Relaxed surfaces of TcLiZn6Mo16O56 (P1)

Miller indices refer to the conventional cell with roughly a = 10.6 Å, b = 10.3 Å, c = 15.5 Å, alpha = 87.3°, beta = 84.7°, gamma = 58.6°. A slab's termination, or an adsorbate's site, needn't be the most stable one. Unless it was free, the lattice is the bulk crystal's, which may come from another functional.

A (010) slab (2 Li, 32 Mo, 112 O, 2 Tc and 12 Zn atoms, net moment 8 μB), relaxed in r2SCAN with the first 87 atoms held:
160
Lattice="10.6422 0 0 1.4615 15.4741 0 0 0 32.3747" pbc="T T F"
O 3.284 0.922 11.755
O 4.05 8.786 11.836
O 9.352 8.767 11.772
O 2.354 10.859 11.788
O 7.721 10.893 11.757
O 8.596 0.945 11.863
O 6.897 3.115 11.886
Mo 2.251 2.671 13.322
Mo 3.024 10.376 13.324
Mo 8.359 10.377 13.297
Mo 7.574 2.671 13.441
O 3.901 3.077 13.528
O 4.684 10.89 13.524
O 10.021 10.875 13.515
O 9.265 3.118 13.574
O 3.379 5.915 13.642
O 4.156 13.639 13.635
O 9.518 13.638 13.634
O 8.68 5.847 13.653
O 1.774 0.956 14.027
O 7.911 8.697 14.038
O 7.139 0.951 14.138
O 2.573 8.699 14.075
O 0.683 6.424 14.214
O 6.784 14.104 14.185
Li 4.955 4.709 14.282
Zn 10.253 4.722 14.264
Zn 5.702 12.425 14.271
Zn 11.024 12.411 14.307
O 1.458 14.103 14.338
O 1.346 3.716 14.391
O 6.044 6.462 14.411
O 2.115 11.386 14.419
O 7.443 11.387 14.387
Mo 2.332 6.912 14.547
Mo 8.414 14.628 14.539
O 6.742 3.667 14.555
Mo 7.685 6.927 14.599
Mo 3.1 14.663 14.558
O 4.203 4.568 16.097
O 9.773 4.65 16.192
O 10.378 12.268 16.157
O 5.137 12.358 16.151
O 8.75 14.386 16.225
O 3.543 14.494 16.231
O 2.682 6.676 16.258
O 8.151 6.739 16.277
Mo 3.633 5.194 17.581
Mo 9.096 5.207 17.688
Mo 4.465 12.882 17.672
Mo 9.77 12.855 17.68
O 7.402 4.691 17.928
O 2.804 12.386 17.877
O 7.874 1.924 17.992
O 2.031 4.618 17.975
O 3.307 9.65 17.998
O 8.122 12.366 17.977
O 2.541 1.882 18.134
O 8.643 9.643 18.057
O 4.197 6.849 18.386
O 10.293 14.579 18.352
Tc 6.315 3.112 18.459
O 9.6 6.85 18.475
O 4.932 14.562 18.478
O 6.022 9.152 18.618
O 5.287 1.421 18.731
O 10.597 1.431 18.67
O 4.689 4.196 18.678
O 11.36 9.192 18.683
Zn 7.092 10.818 18.718
Zn 1.81 10.855 18.693
Zn 1.035 3.123 18.821
O 9.956 4.184 18.805
O 5.365 11.889 18.786
O 10.722 11.918 18.8
Mo 8.971 0.854 18.905
Mo 4.377 8.618 18.904
Mo 3.617 0.844 19.006
Mo 9.728 8.64 18.971
O 6.958 3.182 20.528
O 8.568 0.974 20.563
O 3.994 8.819 20.58
O 9.334 8.837 20.644
O 2.363 10.945 20.564
O 7.638 10.911 20.596
O 3.238 0.996 20.67
O 1.539 3.166 20.693
O 9.302 4.976 7.323
O 4.89 12.573 7.33
O 10.218 12.707 7.349
O 4.265 5.018 7.395
Mo 4.456 12.741 8.95
Mo 3.752 5.075 8.995
Mo 8.96 5.091 8.965
Mo 9.758 12.79 8.967
O 2.013 4.608 9.075
O 2.752 12.358 9.138
O 8.059 12.372 9.109
O 2.671 1.874 9.171
O 7.291 4.648 9.232
O 8.688 9.648 9.193
O 7.956 1.904 9.331
O 3.379 9.619 9.25
O 4.839 14.518 9.524
Tc 1.059 2.951 9.648
O 9.334 6.818 9.562
O 10.085 14.554 9.623
O 4.035 6.788 9.673
O 11.39 8.985 9.82
O 5.376 1.213 9.902
O 10.681 1.242 9.927
O 4.68 3.931 9.928
O 10.021 3.967 9.88
O 6.085 8.967 9.873
Zn 1.822 10.745 9.904
Zn 7.152 10.746 9.892
O 5.415 11.653 9.937
O 10.731 11.679 9.916
Zn 6.408 2.997 10.027
Mo 3.707 0.76 10.11
Mo 9.716 8.577 10.1
Mo 8.967 0.792 10.201
Mo 4.413 8.564 10.167
O 1.673 3.119 11.707
O 3.446 5.879 21.951
O 1.362 13.951 22.081
Mo 7.404 2.662 22.161
O 0.639 6.29 22.216
Mo 2.851 10.404 22.154
Mo 8.174 10.361 22.166
O 4.214 13.674 22.222
Mo 2.016 2.692 22.315
O 9.011 3.15 22.486
O 4.497 10.89 22.535
O 9.805 10.944 22.469
O 3.676 3.162 22.665
O 2.362 8.698 22.672
O 1.537 0.923 22.782
O 6.996 0.906 22.761
Mo 2.18 6.794 22.816
O 7.708 8.665 22.755
Zn 4.803 4.808 22.852
Zn 5.625 12.495 22.86
Zn 10.91 12.51 22.864
Mo 2.823 14.536 22.899
Li 10.113 4.842 22.956
O 6.379 3.65 23.169
O 7.179 11.339 23.218
O 1.86 11.394 23.206
O 1.058 3.653 23.345
O 6.708 14.046 23.343
O 8.616 5.928 23.444
O 5.784 6.375 23.435
O 9.572 13.697 23.551
Mo 7.381 7.081 23.792
Mo 8.229 14.825 23.787
O 2.276 6.383 24.452
O 2.706 14.134 24.53
O 7.463 7.478 25.43
O 8.163 15.244 25.414

A (010) slab (2 Li, 32 Mo, 112 O, 2 Tc and 12 Zn atoms, net moment 7.6 μB), relaxed in r2SCAN with the first 88 atoms held:
160
Lattice="10.6422 0 0 1.4615 15.4741 0 0 0 32.3369" pbc="T T F"
O 9.561 4.516 11.667
O 5.094 12.217 11.727
O 10.495 12.307 11.72
O 4.489 4.598 11.761
O 8.04 6.625 11.827
O 2.867 6.687 11.847
O 3.466 14.334 11.794
O 8.901 14.443 11.8
Mo 8.991 5.143 13.15
Mo 4.486 12.804 13.25
Mo 9.824 12.83 13.241
Mo 3.812 5.156 13.257
O 8.162 12.334 13.446
O 2.118 4.639 13.497
O 7.389 4.567 13.544
O 2.838 12.314 13.546
O 2.59 1.873 13.561
O 3.359 9.591 13.626
O 8.665 9.598 13.567
O 7.899 1.83 13.703
O 5.009 14.527 13.921
Tc 1.031 3.06 14.029
O 4.316 6.799 14.044
O 9.555 6.797 13.955
O 10.29 14.51 14.047
O 5.313 1.38 14.239
O 10.047 4.145 14.247
O 11.38 9.101 14.188
O 10.646 1.37 14.3
O 6.076 9.14 14.252
Zn 1.808 10.767 14.287
Zn 7.169 10.804 14.262
Zn 6.394 3.072 14.39
O 4.672 4.133 14.374
O 10.724 11.838 14.355
O 5.438 11.867 14.37
Mo 3.687 0.802 14.474
Mo 4.444 8.589 14.54
Mo 9.735 8.567 14.473
Mo 8.975 0.792 14.576
O 3.284 0.922 16.132
O 1.674 3.131 16.097
O 9.352 8.767 16.149
O 7.721 10.893 16.133
O 8.596 0.945 16.24
O 4.05 8.786 16.213
O 2.354 10.859 16.165
O 6.897 3.115 16.262
Mo 2.251 2.671 17.698
Mo 3.024 10.376 17.701
Mo 8.359 10.377 17.673
Mo 7.574 2.671 17.818
O 3.901 3.077 17.905
O 4.684 10.89 17.9
O 10.021 10.875 17.891
O 9.265 3.118 17.951
O 8.68 5.847 18.03
O 3.379 5.915 18.019
O 4.156 13.639 18.012
O 9.518 13.638 18.011
O 1.774 0.956 18.403
O 7.911 8.697 18.414
O 7.139 0.951 18.514
O 2.573 8.699 18.451
Zn 10.253 4.722 18.641
O 0.683 6.424 18.591
Zn 5.702 12.425 18.648
O 6.784 14.104 18.562
Li 4.955 4.709 18.658
Zn 11.024 12.411 18.683
O 1.458 14.103 18.715
O 1.346 3.716 18.768
O 6.044 6.462 18.787
O 2.115 11.386 18.796
O 7.443 11.387 18.763
O 6.742 3.667 18.932
Mo 2.332 6.912 18.923
Mo 8.414 14.628 18.916
Mo 3.1 14.663 18.935
Mo 7.685 6.927 18.976
O 4.203 4.568 20.474
O 10.378 12.268 20.534
O 5.137 12.358 20.528
O 9.773 4.65 20.569
O 2.682 6.676 20.635
O 8.75 14.386 20.602
O 3.543 14.494 20.608
O 8.151 6.739 20.654
O 2.593 10.448 7.328
O 7.909 10.455 7.346
O 7.406 2.835 7.385
O 1.598 3.202 7.857
Mo 3.07 10.283 8.934
Mo 7.739 2.57 9.019
Mo 8.381 10.279 8.952
O 4.767 10.728 9.087
O 10.081 10.711 9.113
O 9.452 13.443 9.216
O 4.17 13.478 9.201
Mo 2.246 2.66 9.32
O 9.419 2.841 9.316
O 3.994 2.939 9.343
O 3.413 5.643 9.264
O 8.747 5.69 9.252
O 7.255 0.773 9.493
O 2.778 8.506 9.512
O 8.088 8.5 9.521
O 1.903 0.79 9.577
Li 10.41 4.512 9.849
Zn 5.036 4.559 9.792
O 6.061 6.342 9.76
Zn 5.712 12.323 9.812
Zn 11.032 12.315 9.784
O 1.447 14.055 9.796
O 2.099 11.354 9.943
O 6.775 14.066 9.933
O 6.745 3.654 10.019
O 0.785 6.363 9.953
O 7.408 11.344 9.965
Mo 2.436 6.786 10.141
Mo 7.725 6.765 10.083
Mo 3.103 14.52 10.093
Mo 8.448 14.541 10.113
O 1.468 3.549 10.597
O 10.504 1.687 21.946
Mo 3.646 5.286 21.92
O 7.626 1.888 21.961
Mo 9.119 5.28 22.049
O 5.892 9.44 21.977
O 3.009 9.614 21.977
Mo 4.486 12.948 22.038
Mo 9.807 12.946 22.025
O 7.459 4.684 22.348
O 2.866 12.36 22.336
Tc 6.18 3.178 22.413
O 2.081 4.622 22.378
O 8.196 12.353 22.385
O 4.9 1.679 22.529
O 4.285 6.964 22.604
O 10.365 14.692 22.601
Mo 9.038 1.061 22.706
Mo 4.404 8.816 22.722
Zn 1.672 10.825 22.704
Zn 7.02 10.827 22.733
Zn 0.932 3.12 22.763
O 9.59 6.947 22.811
O 4.827 14.647 22.872
O 4.765 4.368 23.037
O 5.476 12.011 23.144
O 10.832 12.069 23.142
O 10.031 4.278 23.174
O 11.246 9.346 23.361
O 8.365 9.635 23.438
Mo 3.642 0.875 23.532
O 2.187 1.871 23.548
Mo 9.722 8.555 23.772
O 9.074 1.481 24.335
O 4.418 9.232 24.357
O 4.21 0.764 25.11
O 9.728 8.202 25.417

A (11-1) slab (2 Li, 32 Mo, 112 O, 2 Tc and 12 Zn atoms, net moment 8 μB), relaxed in r2SCAN with the first 82 atoms held:
160
Lattice="10.271 0 0 3.9667 18.6065 0 0 0 30.6777" pbc="T T F"
O 5.266 9.227 11.274
O 12.385 18.414 11.259
O 4.32 5.301 11.37
O 9.607 3.035 11.615
O 6.493 12.306 11.688
O 1.859 4.474 11.912
O 9.092 13.766 11.994
Mo 4.033 8.689 12.335
Mo 11.153 17.904 12.36
O 3.945 14.894 12.735
O 7.069 5.599 12.767
Mo 8.736 6.172 12.756
Mo 5.591 15.466 12.824
O 1.369 1.535 12.884
O 8.427 10.895 12.971
Li 10.96 3.471 13.14
O 9.087 8.026 13.073
O 5.988 17.289 13.127
Tc 4.963 5.363 13.227
Zn 7.838 12.802 13.161
Zn 12.327 14.688 13.185
O 5.075 3.38 13.347
O 4.659 7.334 13.322
O 11.748 16.586 13.339
O 4.055 0.844 13.439
O 3.496 10.063 13.435
O 11.126 10.127 13.437
O 12.146 12.707 13.387
O 6.686 0.7 13.477
O 9.764 5.109 13.618
O 6.636 14.325 13.639
Mo 2.377 0.422 13.714
Mo 9.464 9.712 13.737
Mo 5.743 2.076 14.369
Mo 2.556 11.445 14.382
O 1.838 3.565 14.879
O 8.822 12.861 14.921
O 7.139 2.84 15.078
O 7.916 6.675 15.134
O 3.969 12.164 15.105
O 4.787 15.887 15.077
O 5.359 5.47 15.2
O 12.494 14.774 15.22
O 2.073 0.57 15.429
O 9.211 9.791 15.453
O 4.806 1.781 15.798
O 11.866 11.118 15.798
Mo 6.701 6.102 16.191
Mo 3.546 15.384 16.174
O 9.897 3.173 16.432
Mo 1.306 3.671 16.501
O 6.686 12.419 16.503
Mo 8.345 12.948 16.597
O 11.036 8.314 16.834
O 7.884 17.601 16.755
Zn 3.4 0.932 16.919
Zn 8.032 2.905 16.892
O 1.671 5.508 16.855
O 8.748 14.773 16.893
Zn 10.545 10.248 16.962
Zn 4.794 12.211 16.962
O 7.827 0.944 17.127
O 7.339 4.78 17.128
O 4.697 10.221 17.148
O 3.528 7.736 17.213
O 4.15 14.074 17.17
O 10.666 17.034 17.172
O 6.146 7.459 17.302
O 13.272 16.787 17.253
O 2.292 2.533 17.401
O 9.373 11.789 17.41
Mo 9.02 16.508 17.518
Mo 1.91 7.205 17.554
Mo 12.283 18.195 18.115
Mo 5.293 8.943 18.176
O 4.397 0.978 18.663
O 11.535 10.314 18.734
O 7.589 13.347 18.848
O 8.212 3.019 18.949
O 6.738 9.593 18.902
O 9.795 0.233 18.959
O 5.02 12.256 19.005
O 6.516 8.738 7.313
O 13.495 18.034 7.288
O 9.913 10.843 7.351
O 5.771 2.329 8.058
O 4.275 8.377 8.78
O 11.317 17.65 8.816
Mo 5.981 8.777 8.897
Mo 13.015 18.075 8.894
Mo 10.189 10.526 8.983
O 11.538 9.342 9.104
O 4.492 0.047 9.184
O 8.421 4.156 9.241
O 6.086 10.68 9.24
O 9.467 1.3 9.273
Zn 2.469 7.916 9.4
O 7.944 12.919 9.445
O 5.108 13.454 9.393
Mo 4.996 1.762 9.452
O 0.983 3.624 9.522
O 2.439 5.973 9.465
O 9.594 15.177 9.495
Zn 9.551 17.124 9.502
O 8.76 9.801 9.61
O 3.715 16.74 9.634
Zn 7.881 5.873 9.683
O 6.807 7.359 9.659
Zn 4.68 15.206 9.786
O 3.602 3.028 9.886
Mo 9.667 3.035 9.913
O 10.563 12.222 9.86
Mo 6.415 12.34 9.951
Mo 2.853 4.617 10.533
Mo 10.115 13.883 10.585
O 6.166 1.768 10.703
O 9.235 6.096 11.07
O 6.09 15.416 11.139
O 11.611 14.475 11.262
O 2.701 8.13 11.377
O 9.799 17.276 11.455
O 10.8 4.027 18.866
O 8.814 16.576 19.209
O 1.701 7.215 19.278
O 11.297 17.974 19.496
O 4.285 8.666 19.575
Mo 9.558 3.509 19.95
Mo 6.331 12.911 19.963
O 5.659 17.206 20.209
Mo 4.193 1.437 20.342
Mo 11.298 10.61 20.435
Tc 0.704 0.25 20.515
O 4.627 3.227 20.659
Zn 7.652 9.86 20.701
Li 9.998 17.126 20.688
O 2.486 1.19 20.788
Zn 2.888 7.785 20.753
O 9.619 10.335 20.77
O 5.779 14.412 20.802
O 10.133 2.089 20.896
O 11.724 12.372 20.856
O 9.047 4.9 20.982
O 6.926 11.609 21.036
O 10.722 15.25 21.035
O 7.649 8.058 21.183
O 5.154 0.36 21.254
O 6.484 5.521 21.254
O 3.69 6.158 21.257
O 2.036 9.453 21.291
O 13.863 17.575 21.422
O 3.234 14.826 21.456
Mo 4.808 16.07 21.485
Mo 4.914 4.896 21.611
Mo 11.859 14.122 21.67
Mo 8.608 6.659 21.836
O 10.212 7.24 21.815
O 5.517 16.217 22.986
O 4.863 4.551 23.254
O 11.554 13.953 23.313
O 8.225 6.435 23.462
